Relaxed point defects in CaSb2Br2 (R-3m)

Each is one defect in a periodic cell, named by the atoms that it adds and removes. Nearby atoms may have rearranged, and its site needn't be the most stable one. Unless it was free, the lattice is the bulk crystal's, which may come from another functional.

Sb in place of one Br atom (Br19Ca10Sb21, charge +1, atomic moments summing to 0.4 μB), relaxed in r2SCAN+rVV10:
50
Lattice="-10.3675 3.5914 0 -4.147 -4.7885 -11.4825 0 -14.3656 0" pbc="T T T"
Ca -4.218 -11.921 -11.479
Ca -8.348 -4.717 -11.472
Ca -8.338 -11.908 -11.191
Ca -10.501 -8.252 -11.171
Ca -6.266 -8.302 -11.19
Br -12.513 -2.325 -9.952
Br -8.324 -16.667 -9.905
Br -4.189 -16.711 -9.936
Br -10.495 -13.156 -9.783
Br -6.207 -13.203 -9.809
Br -12.64 -9.599 -9.791
Br -4.073 -9.553 -9.828
Br -6.244 -5.8 -9.794
Br -10.471 -5.73 -9.81
Sb -8.489 -9.321 -8.95
Sb -10.373 -3.58 -6.777
Sb -6.044 -10.955 -6.668
Sb -10.219 -10.836 -6.716
Sb -8.21 -7.579 -6.695
Sb -12.388 -7.288 -6.682
Sb -4.056 -7.259 -6.681
Sb -6.021 -3.578 -6.742
Sb -8.222 -14.476 -6.604
Sb -4.118 -14.469 -6.577
Sb -12.365 -0.174 -6.611
Sb -8.21 -4.931 -5.492
Sb -1.998 -15.707 -5.11
Sb -8.182 -12.044 -5.066
Sb -6.063 -8.574 -5.084
Sb -10.362 -8.51 -5.053
Sb -1.975 -8.471 -5.094
Sb -4.006 -12.09 -4.959
Sb -4.12 -4.904 -5.014
Sb -10.279 -1.327 -4.98
Sb -6.19 -1.316 -4.952
Br -8.316 -9.5 -1.651
Br -10.394 -5.911 -1.651
Br -6.239 1.267 -1.651
Br -2.146 -13.128 -1.65
Br -10.541 1.207 -1.567
Br -4.196 -9.376 -1.527
Br -8.303 -2.394 -1.55
Br -2.232 -5.858 -1.376
Br -6.155 -5.828 -1.353
Br -4.219 -2.428 -1.369
Ca -0.05 -14.297 -0.072
Ca -2.108 -10.719 -0.064
Ca -8.36 0.08 -0.089
Ca -6.266 -10.707 -0.027
Ca -8.336 -7.117 -0.02

Br in place of one Ca atom (Br21Ca9Sb20, charge -3), relaxed in r2SCAN+rVV10:
50
Lattice="-10.3675 3.5914 0 -4.147 -4.7885 -11.4825 0 -14.3656 0" pbc="T T T"
Ca -10.376 -15.415 -11.383
Ca -8.368 -4.643 -11.342
Br -4.259 -5.805 -11.201
Br -6.153 -13.081 -9.977
Br -12.473 -9.47 -9.963
Br -8.257 -9.496 -9.966
Br -4.216 -9.538 -9.959
Br -10.707 -5.851 -10.035
Br -8.159 -16.553 -9.831
Br -4.088 -16.531 -9.821
Br -10.32 -12.973 -9.825
Br -7.096 -6.135 -9.375
Br -11.788 -2.398 -9.409
Sb -4.151 -7.298 -6.784
Sb -10.219 -3.849 -6.76
Sb -6.223 -3.677 -6.657
Sb -12.382 -0.043 -6.631
Sb -8.26 -14.407 -6.498
Sb -4.089 -14.442 -6.497
Sb -6.22 -10.904 -6.509
Sb -12.384 -7.377 -6.445
Sb -8.376 -7.382 -6.383
Sb -10.342 -10.838 -6.305
Sb -2.046 -8.413 -5.125
Sb -4.123 -4.93 -5.134
Sb -10.368 -1.474 -5.112
Sb -6.101 -8.473 -4.969
Sb -6.197 -1.336 -4.959
Sb -4.166 -12.075 -4.852
Sb -8.226 -4.895 -4.941
Sb -2.098 -15.724 -4.828
Sb -8.238 -12.081 -4.778
Sb -10.409 -8.491 -4.635
Br -10.407 0.505 -2.368
Br -8.074 -9.412 -1.663
Br -10.328 -5.897 -1.702
Br -8.233 -2.299 -1.65
Br -2.31 -13.079 -1.632
Br -4.091 -9.497 -1.566
Br -6.21 -5.871 -1.613
Br -2.151 -5.865 -1.629
Br -4.18 -2.205 -1.601
Br -6.27 -12.99 -1.541
Ca -10.36 -3.449 -0.162
Ca -1.955 -10.802 -0.053
Ca -8.6 0.501 -0.065
Ca -8.312 -7.16 -0.022
Ca -4.12 -7.082 -0.028
Ca -6.211 -3.461 -0.007
Ca -1.923 -3.134 -0.04

Br in place of one Sb atom (Br21Ca10Sb19, charge +1, atomic moments summing to 0.4 μB), relaxed in r2SCAN+rVV10:
50
Lattice="-10.3675 3.5914 0 -4.147 -4.7885 -11.4825 0 -14.3656 0" pbc="T T T"
Ca -6.219 -15.568 -11.471
Ca -12.436 -11.973 -11.473
Ca -10.364 -8.385 -11.459
Ca -12.433 -4.78 -11.467
Ca -4.147 -4.785 -11.44
Br -8.326 -16.759 -9.923
Br -10.335 -13.175 -9.913
Br -6.227 -13.166 -9.874
Br -12.456 -9.577 -9.869
Br -8.284 -9.587 -9.868
Br -4.149 -9.607 -9.915
Br -10.366 -5.983 -9.86
Br -6.226 -5.993 -9.851
Br -4.143 -16.753 -9.841
Br -12.427 -2.385 -9.847
Sb -4.132 -7.657 -6.652
Sb -10.376 -10.804 -6.583
Sb -6.682 -3.253 -6.583
Sb -12.01 0.268 -6.596
Sb -4.165 -14.385 -6.471
Sb -6.207 -10.782 -6.55
Sb -12.449 -7.204 -6.512
Sb -8.271 -7.123 -6.518
Sb -8.246 -14.491 -6.425
Sb -10.404 -3.569 -6.408
Br -4.044 -4.859 -6.142
Sb -8.307 -11.961 -4.952
Sb -10.34 -8.406 -4.952
Sb -4.165 -11.977 -4.895
Sb -6.254 -8.409 -4.879
Sb -2.062 -15.498 -4.828
Sb -2.107 -8.455 -4.824
Sb -8.321 -4.776 -4.806
Sb -10.366 -1.193 -4.765
Sb -6.151 -1.184 -4.726
Br -2.063 -13.174 -1.59
Br -8.324 -9.573 -1.606
Br -4.135 -9.584 -1.617
Br -10.364 -6.014 -1.612
Br -6.22 -5.977 -1.613
Br -2.07 -5.979 -1.635
Br -8.282 -2.393 -1.591
Br -4.145 -2.416 -1.611
Br -10.356 1.215 -1.588
Br -6.225 1.186 -1.613
Ca -6.235 -10.774 -0.039
Ca -4.134 -7.178 -0.028
Ca -10.375 -3.613 -0.024
Ca -2.071 -3.591 -0.004
Ca -4.147 -0.016 -0.005
